Relaxed point defects in K3Zn3PAs2 (Cmcm)

Each is one defect in a periodic cell, named by the atoms that it adds and removes. Nearby atoms may have rearranged, and its site needn't be the most stable one. Unless it was free, the lattice is the bulk crystal's, which may come from another functional.

P in place of one K atom (As12K17P7Zn18, charge -3, atomic moments summing to 0.5 μB), loosely relaxed in r2SCAN:
54
Lattice="0 0 -10.2208 -12.4762 0 0 -6.2381 10.8087 0" pbc="T T T"
P -12.657 1.143 -10.052
Zn -1.787 1.152 -8.099
Zn -10.8 1.111 -8.045
Zn -6.252 1.121 -7.831
As -8.408 2.319 -7.83
As -4.111 2.311 -7.795
Zn -4.234 4.745 -7.722
Zn -8.291 4.753 -7.735
P -6.266 5.922 -7.674
As -14.582 5.973 -7.654
As -10.415 5.975 -7.705
Zn -6.281 8.276 -7.677
Zn -14.536 8.416 -7.679
Zn -10.463 8.414 -7.683
P -12.505 9.572 -7.746
Zn -12.489 4.702 -7.599
As -8.342 9.532 -7.597
As -16.677 9.521 -7.548
P -12.503 2.438 -7.135
K -8.346 0.01 -5.237
K -6.255 3.528 -5.176
K -10.387 3.577 -5.076
K -12.497 7.178 -5.115
K -4.19 7.159 -5.11
K -10.336 10.748 -5.143
K -6.323 10.756 -5.092
K -2.107 3.528 -5.05
K -8.347 7.283 -4.995
As -10.359 1.173 -2.808
As -2.114 1.14 -2.747
P -6.238 1.144 -2.618
Zn -8.252 2.329 -2.616
As -8.352 4.794 -2.563
As -4.198 4.774 -2.577
As -14.551 8.358 -2.586
As -10.397 8.369 -2.593
P -6.174 8.405 -2.583
Zn -16.639 9.558 -2.613
Zn -12.454 9.578 -2.578
Zn -4.221 2.321 -2.547
P -12.51 4.717 -2.5
Zn -14.5 5.923 -2.539
Zn -10.575 5.994 -2.543
Zn -6.266 6.055 -2.509
Zn -12.508 2.341 -2.181
Zn -6.895 10.333 -1.477
K -6.272 3.552 -0.053
K -8.333 7.327 -0.108
K -10.187 10.724 -0.132
K -14.752 10.775 -0.065
K -10.434 3.579 -0.039
K -2.133 3.64 -0.024
K -12.496 7.195 -0.005
K -4.225 7.274 -0.002

As in place of one K atom (As13K17P6Zn18, charge -4), relaxed in r2SCAN:
54
Lattice="0 0 -10.2208 -12.4762 0 0 -6.2381 10.8087 0" pbc="T T T"
K -12.284 0.008 -10.215
K -10.293 3.398 -10.202
K -8.315 7.181 -10.16
K -12.493 7.327 -10.211
K -10.426 10.779 -10.203
As -13.833 10.509 -10.078
Zn -6.464 0.827 -8.066
Zn -14.341 8.936 -8.119
As -4.216 2.377 -7.795
Zn -4.157 4.832 -7.832
As -14.554 6.135 -7.799
Zn -2.062 1.278 -7.741
P -12.501 2.437 -7.691
Zn -12.527 4.792 -7.749
As -10.386 5.998 -7.676
P -6.23 5.996 -7.728
As -8.289 9.619 -7.71
Zn -10.455 1.25 -7.591
Zn -8.26 4.804 -7.633
Zn -6.213 8.348 -7.647
Zn -10.435 8.447 -7.557
As -16.676 9.638 -7.469
As -8.344 2.422 -7.4
P -12.329 9.547 -6.998
K -6.191 3.569 -5.225
K -2.11 3.639 -5.186
K -16.601 7.182 -5.236
K -4.131 0.051 -5.058
K -10.431 3.649 -5.097
K -12.506 7.178 -5.053
K -8.344 7.205 -5.083
K -14.499 10.77 -5.1
K -6.31 10.807 -5.119
P -6.202 1.268 -2.913
As -10.461 1.195 -2.753
As -14.621 8.354 -2.845
Zn -8.264 2.265 -2.58
Zn -4.245 2.389 -2.607
Zn -12.494 2.468 -2.602
As -4.186 4.814 -2.555
Zn -14.535 5.989 -2.603
Zn -16.692 9.555 -2.635
As -2.095 1.201 -2.526
P -12.491 4.808 -2.542
As -8.352 4.769 -2.508
Zn -10.461 6.018 -2.464
Zn -6.277 6.053 -2.511
P -6.277 8.403 -2.518
As -10.493 8.452 -2.451
Zn -8.329 9.534 -2.481
Zn -12.784 9.878 -2.022
K -14.566 3.633 -0.058
K -6.382 3.285 -0.004
K -16.478 7.459 -0.012

As in place of one K atom (As13K17P6Zn18, charge +1, atomic moments summing to 0.5 μB), relaxed in r2SCAN:
54
Lattice="0 0 -10.2208 -12.4762 0 0 -6.2381 10.8087 0" pbc="T T T"
K -4.255 0.021 -10.187
K -6.261 3.505 -10.195
K -14.55 3.606 -10.166
K -10.305 3.613 -10.17
K -8.324 7.199 -10.219
K -12.418 7.28 -10.164
As -16.533 9.666 -8.12
Zn -10.383 1.313 -7.777
Zn -6.205 8.358 -7.798
Zn -14.398 8.47 -7.77
Zn -6.243 1.129 -7.662
Zn -2.002 1.266 -7.678
P -12.442 2.416 -7.682
As -4.143 2.412 -7.684
Zn -12.433 4.76 -7.666
Zn -4.175 4.842 -7.679
As -14.521 6.034 -7.669
P -6.191 6.031 -7.668
As -8.264 9.634 -7.665
Zn -8.218 4.867 -7.624
As -10.356 6.024 -7.63
Zn -10.402 8.455 -7.607
As -8.278 2.44 -7.541
P -12.418 9.617 -7.514
K -12.452 0.02 -5.153
K -16.625 7.213 -5.155
K -8.28 0.013 -5.11
K -4.128 0.026 -5.133
K -14.519 3.626 -5.123
K -10.386 3.63 -5.104
K -6.194 3.621 -5.134
K -12.45 7.214 -5.099
K -8.304 7.212 -5.133
P -6.162 1.245 -2.693
P -6.311 8.366 -2.671
As -2.049 1.203 -2.584
Zn -4.158 2.403 -2.595
As -8.323 4.78 -2.558
As -4.145 4.83 -2.579
Zn -6.255 6.035 -2.584
Zn -8.302 9.582 -2.585
Zn -8.166 2.351 -2.511
Zn -10.428 5.989 -2.501
As -10.422 8.417 -2.548
Zn -16.828 9.5 -2.484
Zn -12.448 9.766 -2.503
As -10.33 1.159 -2.387
Zn -12.495 2.49 -2.436
P -12.444 4.824 -2.435
Zn -14.492 5.946 -2.431
As -14.564 8.487 -2.381
As -15.442 10.301 -0.451
K -0.138 0.015 -0.012
K -4.22 7.075 -0.012

As in place of one K atom (As13K17P6Zn18, charge -1, atomic moments summing to 0.5 μB), relaxed in r2SCAN:
54
Lattice="0 0 -10.2208 -12.4762 0 0 -6.2381 10.8087 0" pbc="T T T"
K -8.455 0.023 -10.19
K -4.027 0.002 -10.176
K -14.48 3.497 -10.198
K -10.474 3.493 -10.214
K -6.248 3.572 -10.202
K -16.519 7.094 -10.177
K -8.405 7.141 -10.194
K -12.475 7.225 -10.175
Zn -6.253 8.4 -8.075
Zn -6.235 1.144 -7.678
Zn -10.493 1.217 -7.673
Zn -1.978 1.201 -7.664
As -8.334 2.4 -7.678
As -4.139 2.393 -7.676
Zn -8.24 4.835 -7.678
Zn -4.237 4.833 -7.672
As -10.394 6.008 -7.656
P -6.242 6.028 -7.665
Zn -14.503 8.454 -7.654
P -12.48 2.426 -7.566
Zn -12.472 4.747 -7.629
As -14.561 6.006 -7.629
Zn -10.455 8.458 -7.634
As -16.621 9.609 -7.587
P -12.483 9.618 -7.647
As -8.344 9.603 -7.509
K -4.167 0.002 -5.091
K -14.561 3.628 -5.13
K -10.394 3.635 -5.144
K -6.238 3.591 -5.137
K -12.487 7.239 -5.095
K -8.28 7.24 -5.135
K -4.219 7.269 -5.132
K -14.572 10.803 -5.101
K -6.227 10.783 -5.139
As -10.391 1.284 -2.727
As -2.091 1.263 -2.678
Zn -8.261 2.377 -2.588
Zn -4.23 2.372 -2.56
Zn -12.479 2.484 -2.573
As -8.333 4.81 -2.566
P -6.26 8.38 -2.567
P -6.244 1.212 -2.519
P -12.481 4.837 -2.539
As -4.158 4.808 -2.54
Zn -14.501 6.004 -2.523
Zn -10.463 6.001 -2.535
Zn -6.253 6.015 -2.508
As -14.606 8.44 -2.506
As -10.391 8.435 -2.519
Zn -12.502 9.685 -2.49
Zn -16.746 9.714 -2.351
Zn -8.25 9.675 -2.437
As -6.144 9.445 -0.39

As in place of one K atom (As13K17P6Zn18, charge -3, atomic moments summing to 0.5 μB), relaxed in r2SCAN:
54
Lattice="0 0 -10.2208 -12.4762 0 0 -6.2381 10.8087 0" pbc="T T T"
K -12.329 0.009 -10.217
K -10.326 3.462 -10.213
K -8.319 7.199 -10.188
As -13.592 10.29 -9.925
Zn -6.408 0.953 -7.985
Zn -14.418 8.72 -8.019
As -4.226 2.389 -7.784
Zn -4.194 4.845 -7.808
As -14.568 6.109 -7.779
Zn -2.068 1.278 -7.727
P -12.508 2.434 -7.683
Zn -12.524 4.782 -7.731
As -10.4 6.005 -7.683
P -6.246 6.011 -7.731
Zn -6.229 8.36 -7.655
As -8.311 9.628 -7.688
Zn -10.458 1.247 -7.611
Zn -8.269 4.822 -7.648
Zn -10.44 8.446 -7.583
As -16.681 9.635 -7.503
As -8.354 2.434 -7.443
P -12.381 9.568 -7.136
K -6.213 3.576 -5.199
K -2.121 3.638 -5.174
K -16.612 7.203 -5.209
K -4.19 0.039 -5.061
K -0.055 0.008 -5.108
K -10.439 3.645 -5.102
K -12.519 7.218 -5.073
K -8.337 7.214 -5.096
K -14.506 10.779 -5.098
P -6.227 1.253 -2.819
As -14.613 8.376 -2.805
As -10.431 1.205 -2.671
Zn -8.264 2.319 -2.606
Zn -4.253 2.39 -2.601
Zn -12.491 2.473 -2.59
P -12.494 4.812 -2.565
As -4.183 4.817 -2.569
Zn -14.534 5.996 -2.604
Zn -16.689 9.569 -2.615
As -2.097 1.212 -2.548
As -8.35 4.796 -2.54
Zn -10.466 6.02 -2.515
Zn -6.268 6.069 -2.53
P -6.27 8.414 -2.531
As -10.473 8.452 -2.505
Zn -8.317 9.55 -2.512
Zn -12.696 9.808 -2.046
K -2.098 3.633 -0.057
K -4.131 0.002 -0.005
K -6.365 3.361 -0.023
K -12.474 7.219 -0.023
K -16.516 7.418 -0.032

K in place of one P atom (As12K19P5Zn18, charge +2), loosely relaxed in r2SCAN:
54
Lattice="0 0 -10.2208 -12.4762 0 0 -6.2381 10.8087 0" pbc="T T T"
K -12.141 2.5 -9.085
Zn -6.259 1.09 -7.654
As -8.302 2.435 -7.663
As -4.218 2.382 -7.652
As -14.694 6.034 -7.662
As -10.397 6.004 -7.652
P -6.286 5.984 -7.705
Zn -14.505 8.438 -7.658
Zn -10.507 8.448 -7.655
As -16.694 9.466 -7.687
As -8.371 9.593 -7.662
Zn -4.31 4.79 -7.618
Zn -8.275 4.857 -7.595
Zn -6.352 8.287 -7.623
P -12.516 9.59 -7.629
Zn -10.016 0.896 -7.519
Zn -2.13 1.193 -7.535
Zn -12.567 5.159 -7.502
K -4.172 0.003 -5.055
K -6.226 3.578 -5.083
K -2.086 3.605 -5.052
K -8.34 7.233 -5.086
K -4.173 7.202 -5.073
K -18.708 10.807 -5.059
K -10.44 3.574 -5.046
K -12.5 7.279 -4.993
K -14.487 10.765 -4.966
As -8.295 4.822 -2.731
P -6.226 1.201 -2.557
Zn -8.243 2.366 -2.579
Zn -4.213 2.366 -2.563
As -4.168 4.808 -2.612
Zn -10.455 5.995 -2.59
Zn -6.235 6.082 -2.629
As -10.394 8.417 -2.555
P -6.236 8.41 -2.628
Zn -8.27 9.58 -2.583
As -2.069 1.209 -2.468
Zn -14.499 5.969 -2.535
As -14.556 8.403 -2.518
Zn -16.683 9.577 -2.548
Zn -12.472 9.674 -2.526
As -10.398 1.214 -2.383
Zn -12.478 2.474 -2.445
P -12.464 4.804 -2.389
K -9.933 3.885 -0.21
K -6.22 3.597 -0.062
K -2.384 3.734 -0.072
K -8.319 7.228 -0.066
K -4.196 7.181 -0.055
K -6.292 10.435 -0.106
K -14.499 10.775 -0.055
K -4.165 0.004 -0.004
K -12.488 7.242 -0.037

K in place of one P atom (As12K19P5Zn18, charge +4), relaxed in r2SCAN:
54
Lattice="0 0 -10.2208 -12.4762 0 0 -6.2381 10.8087 0" pbc="T T T"
K -12.383 2.428 -8.154
Zn -6.219 1.086 -7.662
As -8.223 2.479 -7.681
As -4.248 2.499 -7.689
As -14.698 6.047 -7.723
As -10.284 6.042 -7.686
P -6.265 5.987 -7.698
Zn -14.451 8.466 -7.666
Zn -10.489 8.476 -7.662
As -16.67 9.459 -7.7
As -8.278 9.479 -7.686
Zn -9.721 0.789 -7.61
Zn -2.71 0.835 -7.628
Zn -8.222 4.858 -7.631
Zn -4.295 4.88 -7.642
Zn -12.496 5.577 -7.614
Zn -6.242 8.247 -7.641
P -12.475 9.608 -7.645
K -6.238 3.597 -5.024
K -2.169 3.663 -4.964
K -16.631 7.212 -5.021
K -8.32 7.21 -5.026
K -6.232 10.687 -4.959
K -10.305 3.655 -4.942
K -12.475 7.299 -4.915
K -14.468 10.773 -4.907
K -10.469 10.776 -4.922
P -6.239 1.201 -2.552
Zn -8.251 2.37 -2.562
Zn -4.232 2.372 -2.569
As -8.304 4.816 -2.617
As -4.175 4.812 -2.613
Zn -14.512 5.981 -2.562
Zn -10.452 5.983 -2.567
Zn -6.243 6.074 -2.609
As -10.391 8.403 -2.552
P -6.239 8.399 -2.612
Zn -16.686 9.566 -2.564
Zn -8.272 9.564 -2.574
As -10.402 1.204 -2.499
As -2.079 1.206 -2.533
Zn -12.483 2.47 -2.505
P -12.479 4.805 -2.512
As -14.562 8.407 -2.544
Zn -12.478 9.667 -2.541
K -10.167 3.739 -0.214
K -2.295 3.719 -0.195
K -12.474 7.279 -0.169
K -6.245 10.54 -0.195
K -14.483 10.777 -0.166
K -10.455 10.78 -0.168
K -6.24 3.626 -0.124
K -8.296 7.194 -0.124
K -4.188 7.19 -0.133

K in place of one P atom (As12K19P5Zn18, charge -2), relaxed in r2SCAN:
54
Lattice="0 0 -10.2208 -12.4762 0 0 -6.2381 10.8087 0" pbc="T T T"
K -12.399 0.05 -10.182
K -10.329 3.578 -10.2
K -6.106 3.585 -10.162
K -8.277 7.285 -10.162
K -8.34 0.034 -10.099
K -12.451 7.142 -10.133
K -16.612 7.212 -10.13
Zn -2.498 1.08 -8.779
As -8.268 2.439 -7.786
Zn -12.36 4.38 -7.809
Zn -6.193 1.197 -7.672
Zn -8.186 4.871 -7.731
Zn -4.162 4.879 -7.663
As -14.465 5.987 -7.701
As -10.34 6.013 -7.741
P -6.18 6.048 -7.689
Zn -14.511 8.425 -7.718
Zn -10.366 8.446 -7.655
Zn -6.182 8.382 -7.667
P -12.434 9.624 -7.712
As -16.59 9.674 -7.676
As -8.26 9.647 -7.511
As -4.133 2.461 -7.392
Zn -10.563 1.46 -7.199
K -1.081 1.767 -6.397
K -12.42 7.177 -5.268
K -8.344 0.081 -5.217
K -16.613 7.236 -5.172
K -8.291 7.174 -5.168
K -10.4 10.796 -5.214
K -6.288 3.65 -5.138
K -10.296 3.752 -5.112
K -14.723 4.052 -4.983
K -18.41 10.414 -4.952
As -2.012 1.229 -2.94
Zn -12.435 2.476 -2.66
Zn -12.48 9.673 -2.673
P -6.206 1.209 -2.636
Zn -4.158 2.359 -2.642
P -12.45 4.828 -2.598
Zn -10.43 5.986 -2.555
As -14.537 8.43 -2.584
As -10.377 8.406 -2.642
Zn -8.244 9.614 -2.621
As -10.354 1.209 -2.48
Zn -8.223 2.368 -2.535
As -8.287 4.816 -2.523
As -4.152 4.83 -2.475
Zn -14.473 6.024 -2.503
Zn -6.227 6.091 -2.491
P -6.219 8.415 -2.437
Zn -16.655 9.58 -2.426
K -10.715 10.601 -0.193
K -14.503 3.718 -0.071

K in place of one P atom (As12K19P5Zn18, charge -4), relaxed in r2SCAN:
54
Lattice="0 0 -10.2208 -12.4762 0 0 -6.2381 10.8087 0" pbc="T T T"
K -6.267 3.642 -10.206
K -16.59 7.228 -10.18
K -8.306 7.169 -10.168
K -8.382 0.105 -10.064
K -12.42 7.052 -10.062
K -10.437 10.768 -10.114
K -1.198 1.65 -9.108
Zn -12.331 4.214 -7.991
As -4.142 2.452 -7.945
Zn -10.837 1.626 -7.846
As -8.29 9.62 -7.816
Zn -6.222 1.207 -7.669
Zn -4.155 4.882 -7.691
Zn -10.406 8.415 -7.651
Zn -6.18 8.401 -7.691
As -16.62 9.729 -7.656
As -8.307 2.451 -7.557
Zn -8.188 4.881 -7.599
As -14.455 5.965 -7.639
P -6.181 6.056 -7.641
Zn -14.566 8.402 -7.597
P -12.463 9.622 -7.63
As -10.357 5.986 -7.549
Zn -2.41 1.108 -6.575
K -8.349 0.023 -5.248
K -6.117 3.588 -5.184
K -16.619 7.232 -5.196
K -12.474 7.172 -5.239
K -8.263 7.302 -5.167
K -12.394 0.041 -5.076
K -10.407 3.603 -5.131
K -14.457 3.735 -5.064
K -10.686 10.627 -4.941
Zn -16.596 9.592 -2.778
P -12.439 4.847 -2.697
As -4.134 4.836 -2.657
Zn -14.424 6.054 -2.668
As -10.335 1.212 -2.623
Zn -8.207 2.357 -2.625
As -8.276 4.824 -2.612
Zn -10.436 5.999 -2.619
Zn -6.209 6.097 -2.621
P -6.197 8.418 -2.644
P -6.191 1.207 -2.482
Zn -4.141 2.356 -2.491
As -10.362 8.412 -2.467
Zn -8.229 9.614 -2.483
As -14.523 8.436 -2.391
Zn -12.47 9.668 -2.403
As -2.013 1.221 -2.251
Zn -12.383 2.525 -2.185
K -14.677 4.072 -0.175
K -18.303 10.439 -0.199
K -10.167 3.694 -0.038

K in place of one P atom (As12K19P5Zn18, charge +3, atomic moments summing to 0.5 μB), loosely relaxed in r2SCAN:
54
Lattice="0 0 -10.2208 -12.4762 0 0 -6.2381 10.8087 0" pbc="T T T"
K -12.265 2.452 -8.573
Zn -6.252 1.089 -7.661
As -4.25 2.435 -7.684
As -8.265 2.465 -7.675
As -14.695 6.045 -7.698
As -10.327 6.024 -7.67
P -6.26 5.993 -7.703
Zn -14.475 8.457 -7.663
Zn -10.505 8.455 -7.666
As -16.681 9.465 -7.696
As -8.338 9.522 -7.691
Zn -9.839 0.835 -7.559
Zn -4.293 4.83 -7.628
Zn -8.232 4.865 -7.618
Zn -12.519 5.403 -7.551
Zn -6.297 8.275 -7.631
P -12.495 9.602 -7.637
Zn -2.435 1.003 -7.546
K -6.232 3.59 -5.052
K -16.634 7.211 -5.051
K -8.325 7.221 -5.055
K -10.377 3.614 -4.993
K -2.107 3.617 -5.032
K -12.483 7.288 -4.95
K -10.444 10.79 -4.986
K -6.241 10.766 -5.025
K -14.479 10.773 -4.928
As -8.302 4.812 -2.656
P -6.229 1.205 -2.555
Zn -8.252 2.364 -2.564
Zn -4.218 2.37 -2.566
As -4.176 4.811 -2.625
Zn -14.508 5.969 -2.553
Zn -10.451 5.989 -2.573
Zn -6.241 6.079 -2.624
As -10.397 8.412 -2.555
P -6.234 8.407 -2.632
Zn -16.683 9.573 -2.558
Zn -8.272 9.568 -2.578
As -2.076 1.201 -2.491
Zn -12.488 2.473 -2.465
P -12.47 4.808 -2.45
As -14.559 8.399 -2.533
Zn -12.477 9.674 -2.536
As -10.408 1.209 -2.439
K -10.101 3.786 -0.205
K -6.267 10.492 -0.155
K -6.233 3.62 -0.098
K -2.329 3.726 -0.139
K -8.301 7.204 -0.102
K -4.19 7.188 -0.1
K -12.476 7.263 -0.108
K -14.488 10.778 -0.116
K -10.429 10.796 -0.077

K in place of one P atom (As12K19P5Zn18, charge +1, atomic moments summing to 0.5 μB), relaxed in r2SCAN:
54
Lattice="0 0 -10.2208 -12.4762 0 0 -6.2381 10.8087 0" pbc="T T T"
K -8.312 0.009 -10.186
K -4.204 0.028 -10.215
K -12.515 7.223 -10.212
K -11.726 1.903 -9.04
As -8.323 2.465 -7.779
As -16.673 9.596 -7.828
Zn -6.288 1.152 -7.666
Zn -12.571 4.792 -7.681
As -10.435 6.016 -7.653
P -6.28 6.039 -7.7
Zn -14.534 8.47 -7.674
Zn -10.505 8.465 -7.657
As -8.335 9.649 -7.67
Zn -2.172 1.264 -7.634
As -4.234 2.453 -7.631
Zn -8.279 4.885 -7.617
Zn -4.261 4.887 -7.636
As -14.61 6.053 -7.637
Zn -6.266 8.353 -7.627
P -12.512 9.634 -7.623
Zn -10.011 0.976 -6.957
K -4.193 0.026 -5.091
K -0.023 0.018 -5.056
K -14.561 3.623 -5.093
K -10.436 3.612 -5.056
K -6.265 3.603 -5.111
K -16.635 7.248 -5.121
K -12.515 7.209 -5.104
K -8.336 7.224 -5.135
K -14.385 10.73 -4.893
As -8.312 4.826 -2.687
P -6.243 8.397 -2.711
Zn -4.227 2.375 -2.557
As -4.166 4.81 -2.596
Zn -14.508 5.976 -2.553
Zn -10.47 6.002 -2.626
Zn -6.238 6.073 -2.634
As -10.414 8.416 -2.571
Zn -8.295 9.563 -2.649
P -6.244 1.212 -2.52
As -2.09 1.202 -2.511
Zn -8.277 2.374 -2.51
Zn -12.496 2.476 -2.458
P -12.48 4.813 -2.478
As -14.564 8.407 -2.499
Zn -16.693 9.588 -2.536
Zn -12.483 9.677 -2.493
As -10.426 1.219 -2.279
K -10.102 3.998 -0.173
K -6.426 10.288 -0.206
K -6.22 3.639 -0.031
K -2.251 3.704 -0.014
K -8.337 7.21 -0.033
K -4.163 7.173 -0.03

K in place of one P atom (As12K19P5Zn18, charge -1, atomic moments summing to 0.5 μB), relaxed in r2SCAN:
54
Lattice="0 0 -10.2208 -12.4762 0 0 -6.2381 10.8087 0" pbc="T T T"
K -8.321 0.037 -10.159
K -10.404 3.595 -10.187
K -6.15 3.593 -10.182
K -16.625 7.218 -10.15
K -12.446 7.187 -10.162
K -8.285 7.28 -10.193
Zn -2.356 1.077 -8.741
As -8.27 2.435 -7.765
As -10.346 6.031 -7.767
Zn -6.19 1.186 -7.66
Zn -4.189 4.844 -7.673
Zn -8.206 4.869 -7.718
As -14.507 6.008 -7.69
P -6.193 6.034 -7.678
Zn -14.495 8.444 -7.716
Zn -6.22 8.363 -7.683
Zn -10.391 8.46 -7.671
P -12.446 9.628 -7.715
As -16.61 9.651 -7.708
Zn -10.514 1.38 -7.504
As -4.118 2.431 -7.465
Zn -12.383 4.625 -7.477
As -8.276 9.637 -7.508
K -1.032 1.786 -6.349
K -8.298 0.05 -5.195
K -16.616 7.214 -5.162
K -12.427 7.193 -5.19
K -10.399 10.799 -5.199
K -6.266 3.637 -5.123
K -10.263 3.676 -5.119
K -8.306 7.168 -5.142
K -14.757 4.045 -4.962
K -18.424 10.377 -4.964
As -2.025 1.22 -2.922
Zn -12.453 2.48 -2.657
As -10.364 1.211 -2.568
P -6.204 1.214 -2.609
Zn -4.162 2.368 -2.628
P -12.449 4.826 -2.556
As -14.532 8.422 -2.582
As -10.381 8.413 -2.616
Zn -8.245 9.604 -2.625
Zn -12.473 9.681 -2.631
Zn -8.226 2.369 -2.547
As -8.299 4.809 -2.521
As -4.158 4.833 -2.459
Zn -14.477 6.014 -2.491
Zn -10.432 5.986 -2.55
Zn -6.237 6.081 -2.495
P -6.214 8.404 -2.464
Zn -16.646 9.57 -2.478
K -10.635 10.674 -0.175
K -14.489 3.729 -0.051
K -18.614 10.796 -0.052

K in place of one P atom (As12K19P5Zn18, charge -3, atomic moments summing to 0.4 μB), relaxed in r2SCAN:
54
Lattice="0 0 -10.2208 -12.4762 0 0 -6.2381 10.8087 0" pbc="T T T"
K -10.39 3.587 -10.187
K -6.119 3.602 -10.17
K -16.602 7.208 -10.152
K -8.271 7.302 -10.166
K -8.343 0.02 -10.111
K -12.464 7.153 -10.113
Zn -2.393 1.031 -8.761
As -8.284 2.439 -7.805
As -10.342 6.004 -7.777
Zn -6.204 1.195 -7.686
Zn -8.188 4.872 -7.741
Zn -4.148 4.87 -7.661
As -14.461 5.983 -7.704
P -6.174 6.034 -7.695
Zn -14.532 8.415 -7.748
Zn -10.373 8.431 -7.666
Zn -6.17 8.37 -7.665
P -12.442 9.62 -7.72
As -16.6 9.689 -7.703
Zn -12.352 4.32 -7.562
As -4.124 2.441 -7.45
As -8.258 9.618 -7.454
Zn -10.673 1.524 -7.3
K -1.137 1.744 -6.304
K -8.38 0.097 -5.26
K -12.427 7.115 -5.272
K -6.273 3.638 -5.158
K -16.594 7.232 -5.172
K -8.299 7.161 -5.161
K -10.426 10.793 -5.223
K -10.263 3.728 -5.093
K -14.69 4.094 -4.962
K -18.38 10.428 -4.95
As -2.027 1.235 -2.917
Zn -12.421 2.504 -2.758
As -14.527 8.431 -2.664
Zn -12.486 9.69 -2.692
P -6.209 1.225 -2.638
Zn -4.162 2.373 -2.649
As -10.384 8.42 -2.635
Zn -8.248 9.628 -2.618
As -10.352 1.21 -2.474
Zn -8.229 2.371 -2.519
P -12.454 4.845 -2.544
As -8.288 4.824 -2.517
As -4.154 4.836 -2.478
Zn -10.44 5.999 -2.529
Zn -6.223 6.098 -2.501
P -6.213 8.424 -2.454
Zn -14.459 6.039 -2.433
Zn -16.622 9.587 -2.445
K -10.703 10.648 -0.183
K -14.477 3.701 -0.051
K -12.356 0.012 -0.006

K in place of one As atom (As11K19P6Zn18, charge +2), relaxed in r2SCAN:
54
Lattice="0 0 -10.2208 -12.4762 0 0 -6.2381 10.8087 0" pbc="T T T"
K -7.759 2.934 -7.801
Zn -5.765 0.683 -7.655
Zn -2.058 1.153 -7.664
P -12.531 2.293 -7.661
As -4.196 2.365 -7.671
Zn -12.643 4.577 -7.662
Zn -4.236 4.782 -7.662
As -14.628 5.935 -7.673
P -6.217 6.006 -7.666
Zn -14.667 8.35 -7.666
Zn -6.278 8.342 -7.665
Zn -10.481 8.402 -7.666
P -12.57 9.389 -7.686
As -8.378 9.545 -7.663
As -16.713 9.587 -7.67
Zn -10.443 1.209 -7.648
Zn -8.389 5.76 -7.631
As -10.624 5.989 -7.641
K -12.451 0 -5.097
K -2.072 3.566 -5.06
K -12.529 7.182 -5.062
K -4.175 7.221 -5.072
K -14.58 10.725 -5.086
K -10.499 3.613 -5.049
K -10.344 10.758 -4.98
K -6.129 3.662 -4.913
K -8.327 7.306 -4.915
As -2.063 1.197 -2.556
Zn -4.186 2.356 -2.565
Zn -12.472 2.456 -2.556
P -12.478 4.796 -2.555
As -4.135 4.815 -2.582
Zn -14.488 5.974 -2.561
Zn -10.469 5.971 -2.552
Zn -6.231 6.096 -2.559
As -14.564 8.402 -2.562
P -6.227 8.425 -2.555
Zn -16.688 9.585 -2.556
Zn -8.256 9.586 -2.551
Zn -12.497 9.672 -2.554
As -10.392 1.203 -2.548
P -6.228 1.205 -2.548
Zn -8.268 2.355 -2.543
As -8.318 4.801 -2.534
As -10.414 8.408 -2.548
K -6.066 3.685 -0.237
K -8.32 7.295 -0.175
K -10.537 3.622 -0.059
K -2.075 3.568 -0.057
K -4.172 7.221 -0.05
K -10.348 10.759 -0.125
K -12.45 0.002 -0.007
K -12.526 7.176 -0.048
K -14.586 10.704 -0.031

K in place of one As atom (As11K19P6Zn18, charge +4), loosely relaxed in r2SCAN:
54
Lattice="0 0 -10.2208 -12.4762 0 0 -6.2381 10.8087 0" pbc="T T T"
Zn -5.565 0.719 -7.663
Zn -11.121 0.86 -7.665
Zn -2.054 1.188 -7.664
P -12.588 2.477 -7.668
K -8.273 2.465 -7.699
As -4.14 2.477 -7.664
Zn -12.552 4.763 -7.665
Zn -4.182 4.873 -7.665
Zn -8.269 5.65 -7.664
As -14.574 5.992 -7.669
As -10.498 5.99 -7.685
P -6.137 6.067 -7.664
Zn -14.487 8.357 -7.666
Zn -10.392 8.435 -7.668
Zn -6.256 8.405 -7.665
As -16.571 9.539 -7.667
P -12.487 9.465 -7.664
As -8.318 9.608 -7.665
K -2.086 3.609 -5.025
K -10.56 3.681 -4.951
K -16.629 7.208 -5.024
K -12.481 7.191 -5.024
K -14.541 10.65 -4.951
K -6.103 3.697 -4.933
K -8.308 7.286 -4.927
K -10.329 10.775 -4.928
K -6.294 10.768 -4.931
As -10.395 1.199 -2.555
As -2.082 1.207 -2.555
Zn -8.265 2.363 -2.554
Zn -4.206 2.372 -2.555
Zn -12.496 2.464 -2.558
P -12.486 4.807 -2.562
As -8.321 4.796 -2.557
As -4.146 4.814 -2.558
Zn -14.501 5.965 -2.558
Zn -10.464 5.98 -2.558
Zn -6.235 6.081 -2.556
As -14.556 8.384 -2.561
As -10.407 8.401 -2.556
P -6.236 8.408 -2.554
Zn -16.693 9.559 -2.556
Zn -8.27 9.574 -2.555
Zn -12.479 9.658 -2.556
P -6.238 1.201 -2.549
K -10.572 3.68 -0.174
K -6.093 3.704 -0.177
K -8.309 7.285 -0.184
K -14.54 10.64 -0.164
K -10.329 10.774 -0.18
K -6.294 10.767 -0.177
K -2.088 3.61 -0.088
K -16.628 7.209 -0.089
K -12.484 7.189 -0.094
